Relaxed structures from a DFT study of interstitial B at the 90° Shockley partial in Si (Fd-3m)

They can include metastable forms and reference structures, such as a clean host or a free molecule. Learned potentials proposed many of the starting structures, and made any amorphous part.

The defect in the dipole's cell (BSi576, net moment 1 μB), relaxed in r2SCAN:
577
Lattice="18.8433 -18.9121 -0.0004 21.0148 18.9121 -0.0003 0 0 15.3992" pbc="T T T"
Si 16.455 -12.991 0.036
Si 23.083 -12.995 0.044
Si 18.669 -12.205 0.034
Si 25.255 -12.162 0.041
Si 11.924 -9.86 0.025
Si 18.631 -9.846 -0.002
Si 7.475 -6.663 0.045
Si 9.704 -5.791 0.043
Si 30.721 3.314 0.038
Si 30.717 5.754 0.033
Si 32.943 6.648 0.035
Si 26.256 9.049 0.004
Si 28.496 9.848 0.028
Si 15.144 12.21 0
Si 21.752 12.211 0.024
Si 17.33 13.011 0.014
Si 23.968 12.995 0.039
Si 17.232 15.362 0.048
Si 21.01 -16.154 0.089
Si 16.555 -15.351 0.069
Si 9.695 -3.374 0.064
Si 5.067 -2.75 0.098
Si 37.928 -0.392 0.137
Si 35.657 0.404 0.146
Si 35.355 2.762 0.067
Si 8.651 2.899 0.128
Si 4.343 3.566 0.096
Si 23.87 15.356 0.075
Si 19.412 16.165 0.065
Si 4.744 -0.394 0.249
Si 2.488 0.401 0.171
Si 9.098 0.621 0.528
Si 30.84 -0.326 0.981
Si 11.365 0.632 1.427
Si 15.742 -0.394 1.702
Si 13.145 -3.474 1.826
Si 32.745 -3.462 1.843
Si 28.58 -2.953 1.846
Si 15.444 -2.74 1.828
Si 28.707 -0.62 1.778
Si 22.352 -0.388 1.823
Si 18.003 0.397 1.775
Si 24.587 0.41 1.816
Si 18.284 2.747 1.827
Si 11.779 2.914 1.787
Si 20.521 3.549 1.848
Si 13.993 3.601 1.809
Si 14.054 5.94 1.846
Si 21.936 -9.853 1.924
Si 15.289 -9.841 1.925
Si 28.52 -9.792 1.874
Si 17.52 -9.057 1.918
Si 24.13 -9.051 1.918
Si 30.733 -6.784 1.874
Si 17.548 -6.694 1.883
Si 24.137 -6.712 1.887
Si 26.339 -5.953 1.871
Si 13.081 -5.856 1.879
Si 19.779 -5.904 1.881
Si 32.861 -5.846 1.879
Si 26.372 -3.624 1.854
Si 19.879 -3.545 1.851
Si 22.109 -2.741 1.856
Si 24.949 2.75 1.867
Si 27.25 3.487 1.88
Si 20.63 5.909 1.875
Si 27.33 5.863 1.908
Si 16.256 6.717 1.864
Si 22.865 6.697 1.89
Si 9.688 6.804 1.866
Si 16.272 9.065 1.888
Si 22.898 9.06 1.917
Si 11.906 9.813 1.873
Si 25.131 9.842 1.932
Si 18.473 9.86 1.907
Si 18.433 12.215 1.934
Si 17.695 -16.143 1.999
Si 19.893 -15.352 2.004
Si 13.087 -13.017 1.967
Si 19.784 -12.997 1.965
Si 15.316 -12.212 1.957
Si 21.981 -12.205 1.963
Si 10.811 -9.032 1.952
Si 10.824 -6.625 1.956
Si 6.319 -5.891 1.974
Si 6.247 -3.518 2.009
Si 8.467 -2.65 2.023
Si 34.946 -2.748 1.964
Si 31.944 2.684 2.028
Si 5.445 2.768 2.03
Si 34.183 3.525 1.99
Si 7.572 3.662 2.04
Si 7.511 5.994 1.971
Si 29.596 6.609 1.95
Si 29.61 9.02 1.952
Si 25.107 12.213 1.959
Si 20.634 13.004 1.95
Si 20.53 15.36 1.983
Si 22.73 16.149 2.004
Si 1.409 -0.402 2.081
Si 34.619 -0.407 2.108
Si 39.01 0.408 2.056
Si 5.819 0.422 2.194
Si 8.095 -0.311 2.384
Si 32.366 0.373 2.486
Si 12.378 -0.303 3.424
Si 14.672 0.408 3.605
Si 12.024 -2.645 3.743
Si 19.059 -0.397 3.722
Si 25.625 -0.401 3.739
Si 27.864 0.346 3.709
Si 14.999 2.753 3.727
Si 10.776 3.762 3.738
Si 18.633 -9.843 3.848
Si 25.222 -9.827 3.847
Si 20.846 -9.052 3.844
Si 27.419 -9.052 3.804
Si 14.164 -9.05 3.847
Si 14.191 -6.668 3.81
Si 20.87 -6.695 3.812
Si 27.414 -6.733 3.795
Si 29.634 -6.055 3.79
Si 16.444 -5.902 3.803
Si 23.081 -5.895 3.81
Si 29.631 -3.751 3.776
Si 16.541 -3.539 3.763
Si 23.171 -3.54 3.786
Si 18.799 -2.75 3.773
Si 25.387 -2.755 3.778
Si 21.305 0.412 3.754
Si 28.358 2.673 3.81
Si 21.598 2.761 3.779
Si 17.221 3.544 3.755
Si 23.859 3.551 3.796
Si 17.323 5.903 3.783
Si 23.966 5.912 3.819
Si 10.782 6.067 3.778
Si 13.001 6.744 3.776
Si 19.54 6.699 3.803
Si 26.221 6.677 3.836
Si 13.001 9.064 3.795
Si 19.57 9.058 3.827
Si 21.786 9.847 3.845
Si 15.18 9.887 3.796
Si 15.133 12.239 3.8
Si 21.015 -16.152 3.934
Si 16.56 -15.347 3.917
Si 16.457 -12.988 3.886
Si 23.085 -12.992 3.893
Si 18.672 -12.203 3.884
Si 25.257 -12.159 3.89
Si 11.925 -9.852 3.877
Si 7.475 -6.66 3.893
Si 9.704 -5.79 3.892
Si 9.695 -3.373 3.913
Si 5.07 -2.752 3.944
Si 31.751 -2.844 3.892
Si 35.361 2.763 3.925
Si 30.708 3.381 3.924
Si 4.346 3.568 3.943
Si 30.708 5.796 3.897
Si 32.944 6.66 3.891
Si 26.253 9.056 3.858
Si 28.494 9.852 3.876
Si 21.754 12.208 3.87
Si 17.327 13.013 3.856
Si 23.97 12.992 3.887
Si 17.217 15.363 3.887
Si 23.874 15.353 3.92
Si 19.403 16.163 3.904
Si 37.947 -0.391 3.986
Si 2.501 0.403 4.003
Si 35.684 0.405 4.023
Si 8.651 2.899 3.978
Si 4.752 -0.394 4.088
Si 31.291 -0.591 4.391
Si 9.096 0.62 4.378
Si 11.362 0.632 5.276
Si 29.055 -0.605 5.433
Si 15.742 -0.392 5.562
Si 18.004 0.4 5.644
Si 11.778 2.914 5.637
Si 28.519 -9.797 5.724
Si 30.734 -6.786 5.718
Si 17.552 -6.69 5.733
Si 24.158 -6.694 5.736
Si 13.081 -5.852 5.73
Si 19.783 -5.9 5.733
Si 26.363 -5.925 5.718
Si 26.421 -3.588 5.698
Si 13.144 -3.471 5.678
Si 19.886 -3.541 5.704
Si 28.638 -2.9 5.683
Si 15.443 -2.738 5.682
Si 22.119 -2.737 5.71
Si 22.377 -0.385 5.682
Si 24.623 0.411 5.684
Si 18.283 2.75 5.682
Si 24.96 2.754 5.721
Si 27.261 3.497 5.743
Si 13.992 3.601 5.659
Si 20.521 3.551 5.709
Si 14.053 5.94 5.697
Si 20.63 5.91 5.73
Si 16.254 6.724 5.702
Si 22.865 6.697 5.75
Si 9.687 6.8 5.715
Si 16.27 9.074 5.719
Si 11.902 9.811 5.719
Si 17.71 -16.138 5.844
Si 13.095 -13.012 5.817
Si 19.793 -12.99 5.813
Si 15.322 -12.206 5.806
Si 21.988 -12.196 5.811
Si 15.293 -9.836 5.775
Si 21.946 -9.843 5.773
Si 17.524 -9.053 5.769
Si 10.813 -9.023 5.803
Si 24.141 -9.037 5.767
Si 10.824 -6.619 5.807
Si 32.912 -5.969 5.765
Si 6.318 -5.891 5.824
Si 32.855 -3.64 5.789
Si 34.988 -2.757 5.832
Si 34.188 3.529 5.84
Si 27.332 5.872 5.764
Si 7.509 5.992 5.821
Si 29.592 6.639 5.81
Si 29.607 9.039 5.806
Si 22.897 9.06 5.771
Si 25.131 9.84 5.789
Si 18.474 9.857 5.751
Si 18.436 12.21 5.775
Si 25.106 12.212 5.812
Si 20.637 13 5.794
Si 20.532 15.355 5.822
Si 22.732 16.148 5.845
Si 19.904 -15.345 5.851
Si 6.246 -3.518 5.858
Si 8.466 -2.65 5.873
Si 1.442 -0.401 5.916
Si 39.064 0.417 5.882
Si 31.964 2.664 5.862
Si 5.442 2.768 5.88
Si 7.57 3.661 5.889
Si 34.641 -0.408 5.979
Si 5.812 0.42 6.043
Si 8.091 -0.312 6.234
Si 32.358 0.325 6.182
Si 12.37 -0.302 7.274
Si 25.782 -0.394 7.547
Si 28.093 0.31 7.458
Si 14.661 0.41 7.454
Si 27.422 -6.728 7.643
Si 29.641 -6.051 7.636
Si 29.652 -3.747 7.617
Si 16.545 -3.535 7.613
Si 23.201 -3.526 7.631
Si 18.805 -2.746 7.624
Si 25.425 -2.735 7.619
Si 12.02 -2.644 7.593
Si 19.086 -0.395 7.582
Si 21.349 0.407 7.622
Si 28.412 2.662 7.645
Si 14.995 2.754 7.578
Si 21.612 2.76 7.635
Si 17.214 3.553 7.603
Si 10.774 3.76 7.588
Si 17.317 5.912 7.63
Si 10.78 6.065 7.628
Si 12.997 6.746 7.627
Si 12.999 9.067 7.646
Si 16.47 -12.979 7.733
Si 23.086 -12.991 7.743
Si 18.682 -12.194 7.732
Si 25.258 -12.157 7.74
Si 11.932 -9.842 7.726
Si 18.642 -9.835 7.697
Si 25.225 -9.823 7.696
Si 14.17 -9.043 7.696
Si 20.856 -9.043 7.693
Si 27.421 -9.048 7.652
Si 7.472 -6.657 7.747
Si 14.195 -6.663 7.659
Si 20.883 -6.685 7.66
Si 16.449 -5.898 7.653
Si 23.098 -5.883 7.658
Si 9.702 -5.788 7.744
Si 31.792 -2.897 7.735
Si 30.74 3.407 7.747
Si 23.877 3.541 7.658
Si 30.724 5.814 7.737
Si 23.973 5.905 7.676
Si 19.536 6.704 7.653
Si 26.23 6.665 7.7
Si 32.957 6.674 7.738
Si 26.256 9.049 7.715
Si 19.567 9.061 7.677
Si 15.198 9.836 7.66
Si 21.783 9.851 7.695
Si 28.492 9.857 7.734
Si 15.173 12.165 7.68
Si 21.751 12.211 7.72
Si 17.348 12.995 7.708
Si 23.968 12.995 7.738
Si 17.257 15.345 7.74
Si 21.014 -16.151 7.785
Si 16.579 -15.337 7.763
Si 9.692 -3.372 7.765
Si 5.068 -2.751 7.794
Si 38.029 -0.391 7.806
Si 35.81 0.422 7.814
Si 35.389 2.769 7.763
Si 8.648 2.898 7.827
Si 4.345 3.569 7.794
Si 23.871 15.355 7.769
Si 19.433 16.157 7.755
Si 4.749 -0.394 7.942
Si 2.496 0.403 7.86
Si 31.361 -0.623 8.105
Si 9.09 0.619 8.229
Si 11.356 0.631 9.128
Si 29.194 -0.606 9.307
Si 15.735 -0.392 9.405
Si 26.445 -3.572 9.544
Si 13.143 -3.471 9.527
Si 19.899 -3.534 9.548
Si 28.667 -2.883 9.527
Si 15.441 -2.738 9.53
Si 22.478 -0.389 9.532
Si 17.993 0.404 9.48
Si 24.784 0.381 9.541
Si 18.28 2.755 9.528
Si 11.775 2.912 9.488
Si 13.988 3.601 9.509
Si 14.051 5.94 9.547
Si 15.302 -9.826 9.624
Si 21.95 -9.839 9.623
Si 28.519 -9.795 9.574
Si 17.532 -9.046 9.617
Si 24.145 -9.032 9.617
Si 30.732 -6.776 9.573
Si 17.56 -6.684 9.582
Si 24.167 -6.687 9.585
Si 32.925 -6.001 9.61
Si 13.081 -5.852 9.579
Si 19.792 -5.894 9.58
Si 26.374 -5.912 9.565
Si 32.877 -3.681 9.628
Si 22.137 -2.731 9.552
Si 25.002 2.735 9.574
Si 27.308 3.444 9.601
Si 20.519 3.555 9.553
Si 27.354 5.836 9.619
Si 20.627 5.914 9.578
Si 16.256 6.711 9.564
Si 22.862 6.7 9.596
Si 9.686 6.8 9.565
Si 16.278 9.054 9.589
Si 22.895 9.063 9.62
Si 11.9 9.818 9.572
Si 25.128 9.844 9.638
Si 18.477 9.853 9.606
Si 18.443 12.205 9.633
Si 17.708 -16.138 9.697
Si 19.903 -15.345 9.704
Si 13.116 -12.994 9.663
Si 19.793 -12.989 9.664
Si 15.337 -12.193 9.654
Si 21.989 -12.194 9.662
Si 10.814 -9.024 9.654
Si 10.824 -6.62 9.657
Si 6.316 -5.889 9.677
Si 6.242 -3.516 9.711
Si 35.006 -2.772 9.665
Si 8.463 -2.65 9.725
Si 34.802 -0.406 9.738
Si 32.611 0.402 9.702
Si 32.007 2.702 9.666
Si 5.441 2.768 9.731
Si 34.22 3.553 9.679
Si 7.569 3.661 9.74
Si 7.509 5.993 9.671
Si 29.604 6.629 9.66
Si 29.611 9.033 9.657
Si 25.104 12.216 9.662
Si 20.641 13.001 9.65
Si 20.542 15.357 9.681
Si 22.738 16.15 9.702
Si 1.436 -0.399 9.78
Si 39.054 0.415 9.752
Si 5.808 0.42 9.898
Si 8.086 -0.312 10.087
Si 12.37 -0.303 11.124
Si 14.662 0.409 11.303
Si 12.02 -2.645 11.443
Si 19.08 -0.395 11.404
Si 21.339 0.407 11.422
Si 14.995 2.753 11.427
Si 10.773 3.76 11.438
Si 18.64 -9.838 11.547
Si 25.227 -9.82 11.546
Si 14.172 -9.043 11.545
Si 20.854 -9.045 11.543
Si 27.423 -9.04 11.501
Si 14.196 -6.664 11.508
Si 20.884 -6.686 11.508
Si 27.426 -6.718 11.493
Si 29.642 -6.019 11.491
Si 16.449 -5.898 11.5
Si 23.099 -5.884 11.506
Si 29.643 -3.705 11.487
Si 16.546 -3.536 11.459
Si 23.203 -3.526 11.475
Si 31.802 -2.876 11.526
Si 18.806 -2.746 11.465
Si 25.429 -2.736 11.466
Si 31.661 -0.55 11.519
Si 25.927 -0.417 11.457
Si 28.381 0.229 11.459
Si 28.473 2.619 11.52
Si 21.612 2.759 11.472
Si 17.215 3.548 11.456
Si 23.879 3.541 11.487
Si 17.319 5.906 11.489
Si 23.974 5.904 11.515
Si 10.779 6.065 11.478
Si 12.996 6.746 11.477
Si 19.536 6.703 11.505
Si 26.231 6.664 11.534
Si 12.998 9.066 11.495
Si 19.568 9.061 11.532
Si 15.195 9.839 11.52
Si 21.784 9.851 11.547
Si 15.167 12.172 11.544
Si 21.012 -16.151 11.639
Si 16.569 -15.343 11.616
Si 16.465 -12.984 11.585
Si 23.086 -12.99 11.594
Si 18.678 -12.198 11.584
Si 25.258 -12.155 11.59
Si 11.935 -9.845 11.575
Si 7.473 -6.66 11.597
Si 9.702 -5.79 11.594
Si 9.692 -3.373 11.615
Si 5.067 -2.75 11.648
Si 35.375 2.765 11.617
Si 30.776 3.381 11.594
Si 4.345 3.569 11.645
Si 30.742 5.793 11.58
Si 32.964 6.672 11.585
Si 26.257 9.048 11.557
Si 28.495 9.851 11.582
Si 21.752 12.211 11.575
Si 17.344 12.997 11.56
Si 23.968 12.997 11.591
Si 17.254 15.346 11.589
Si 23.871 15.357 11.626
Si 19.429 16.161 11.609
Si 37.992 -0.388 11.679
Si 2.489 0.403 11.722
Si 35.756 0.413 11.699
Si 8.648 2.898 11.678
Si 4.744 -0.393 11.799
Si 9.091 0.619 12.08
Si 11.358 0.631 12.978
Si 15.742 -0.394 13.25
Si 22.409 -0.389 13.34
Si 18.003 0.399 13.321
Si 24.677 0.39 13.307
Si 11.776 2.913 13.337
Si 28.517 -9.794 13.423
Si 30.724 -6.776 13.42
Si 17.553 -6.692 13.43
Si 24.145 -6.71 13.436
Si 13.081 -5.855 13.429
Si 19.785 -5.9 13.427
Si 26.346 -5.948 13.419
Si 26.374 -3.62 13.398
Si 13.144 -3.473 13.376
Si 19.891 -3.54 13.393
Si 28.573 -2.954 13.414
Si 15.444 -2.739 13.377
Si 22.126 -2.738 13.393
Si 18.284 2.749 13.376
Si 24.982 2.736 13.406
Si 27.291 3.457 13.418
Si 13.99 3.601 13.359
Si 20.522 3.55 13.396
Si 14.052 5.94 13.397
Si 20.63 5.91 13.426
Si 16.255 6.716 13.418
Si 22.865 6.697 13.44
Si 9.686 6.802 13.415
Si 16.273 9.064 13.449
Si 11.898 9.818 13.419
Si 13.095 -13.022 13.513
Si 19.787 -12.996 13.515
Si 15.32 -12.211 13.505
Si 21.983 -12.203 13.513
Si 21.939 -9.851 13.473
Si 15.293 -9.84 13.474
Si 17.523 -9.055 13.467
Si 10.813 -9.03 13.502
Si 24.133 -9.049 13.467
Si 10.824 -6.624 13.506
Si 32.902 -5.967 13.462
Si 6.317 -5.89 13.526
Si 32.857 -3.634 13.461
Si 34.996 -2.767 13.512
Si 32.382 0.25 13.53
Si 31.977 2.61 13.526
Si 34.182 3.517 13.533
Si 27.347 5.842 13.452
Si 7.509 5.993 13.521
Si 29.606 6.609 13.5
Si 29.613 9.019 13.505
Si 22.897 9.061 13.468
Si 25.13 9.842 13.483
Si 18.473 9.858 13.46
Si 18.436 12.212 13.489
Si 25.106 12.214 13.511
Si 20.636 13.004 13.503
Si 20.532 15.36 13.537
Si 17.699 -16.142 13.551
Si 19.895 -15.351 13.556
Si 6.245 -3.517 13.561
Si 8.465 -2.65 13.575
Si 29.169 -0.712 13.57
Si 1.418 -0.4 13.639
Si 34.654 -0.424 13.596
Si 39.026 0.41 13.619
Si 5.441 2.768 13.581
Si 7.57 3.661 13.59
Si 22.731 16.151 13.556
Si 5.81 0.421 13.749
Si 8.089 -0.312 13.938
B 31.006 -0.767 14.538
Si 12.375 -0.303 14.972
Si 14.668 0.408 15.15
Si 31.639 -2.698 15.229
Si 27.837 0.295 15.228
Si 27.408 -6.736 15.345
Si 16.445 -5.904 15.35
Si 29.602 -3.773 15.325
Si 16.544 -3.54 15.309
Si 23.164 -3.545 15.331
Si 18.804 -2.751 15.315
Si 25.377 -2.765 15.323
Si 12.023 -2.646 15.292
Si 19.075 -0.399 15.254
Si 25.604 -0.412 15.277
Si 21.33 0.407 15.271
Si 14.997 2.752 15.275
Si 21.607 2.758 15.319
Si 17.219 3.545 15.303
Si 23.87 3.541 15.329
Si 10.776 3.763 15.288
Si 17.321 5.903 15.337
Si 10.78 6.068 15.327
Si 12.998 6.748 15.326
Si 12.998 9.069 15.343
Si 25.219 -9.83 15.396
Si 14.163 -9.054 15.395
Si 20.844 -9.055 15.393
Si 27.415 -9.054 15.353
Si 14.192 -6.671 15.358
Si 20.867 -6.698 15.359
Si 29.631 -6.07 15.354
Si 23.078 -5.9 15.356
Si 28.358 2.625 15.365
Si 23.972 5.905 15.362
Si 19.538 6.701 15.352
Si 26.229 6.667 15.376
Si 19.568 9.061 15.38
Si 15.186 9.866 15.373
Si 21.784 9.85 15.395
